Relaxed point defects in OsIrTeSSbSe (Pc)

Each is one defect in a periodic cell, named by the atoms that it adds and removes. Nearby atoms may have rearranged, and its site needn't be the most stable one. Unless it was free, the lattice is the bulk crystal's, which may come from another functional.

One Te vacancy (Ir12Os12S12Sb12Se12Te11), relaxed in r2SCAN+rVV10:
71
Lattice="6.2961 -6.1177 6.1247 6.2961 6.1177 6.1247 -24.7154 0 -6.1254" pbc="T T T"
Os -21.532 -1.808 -3.146
Ir -18.588 1.567 -3.049
S -20.911 2.225 -2.438
Sb -19.3 -0.815 -2.329
Sb -13.145 -0.804 -2.326
Se -17.735 -3.803 -0.791
Te -16.146 -0.781 -0.778
Te -9.99 -0.81 -0.776
Se -17.741 2.304 -0.779
Se -11.588 2.291 -0.77
Os -15.371 -4.374 -0.197
Os -15.38 1.645 -0.094
Os -9.238 1.626 -0.087
Ir -12.352 -1.582 0.017
Ir -6.213 -1.57 0.022
S -14.615 -2.284 0.674
S -8.496 -2.306 0.725
Sb -13.077 0.8 0.734
Sb -6.936 0.808 0.739
S -14.603 3.763 0.73
Sb -13.144 -5.319 0.771
Sb -0.773 0.816 0.775
Te -9.932 -5.316 2.291
Se -11.519 -2.3 2.3
Se -5.386 -2.29 2.296
Se 0.788 -2.228 2.287
Te -16.076 0.784 2.275
Te -9.934 0.791 2.282
Te -3.808 0.782 2.27
Se -11.496 3.822 2.294
Se -5.363 3.819 2.286
Os -15.309 -1.635 2.958
Os -9.169 -1.635 3
Os -3.036 -1.641 2.975
Os -2.99 4.45 2.978
Os -9.151 4.475 2.987
Ir -6.146 -4.537 3.087
Ir -12.292 1.576 3.083
Ir -6.158 1.578 3.098
Ir -0.176 1.653 3.155
S -8.417 -3.806 3.776
S -2.274 -3.815 3.773
Sb -13.014 -0.817 3.798
Sb -6.871 -0.803 3.815
Sb -0.753 -0.782 3.811
S -14.521 2.307 3.79
S -8.421 2.311 3.805
S -2.303 2.296 3.812
Te 2.427 -0.798 5.287
Te 2.447 5.306 5.33
Se 0.851 -3.826 5.35
Te -9.857 -0.759 5.396
Te -3.717 -0.81 5.353
Se -5.313 2.273 5.377
Se 0.819 2.308 5.361
Os 3.212 -4.476 6.029
Os -2.942 1.634 6.03
Os 3.177 1.608 6.024
Ir 0.078 -1.577 6.137
Ir 6.215 -1.575 6.139
Ir 6.211 4.547 6.15
Ir -6.078 -1.583 6.157
S -2.193 -2.316 6.841
S 3.952 -2.301 6.828
S 3.943 3.795 6.824
Sb -0.64 0.799 6.875
Sb 5.491 0.811 6.854
Se 7.085 -2.339 8.393
Te 2.502 0.797 8.392
Ir 6.288 1.596 9.203
Sb 5.605 -0.806 9.908
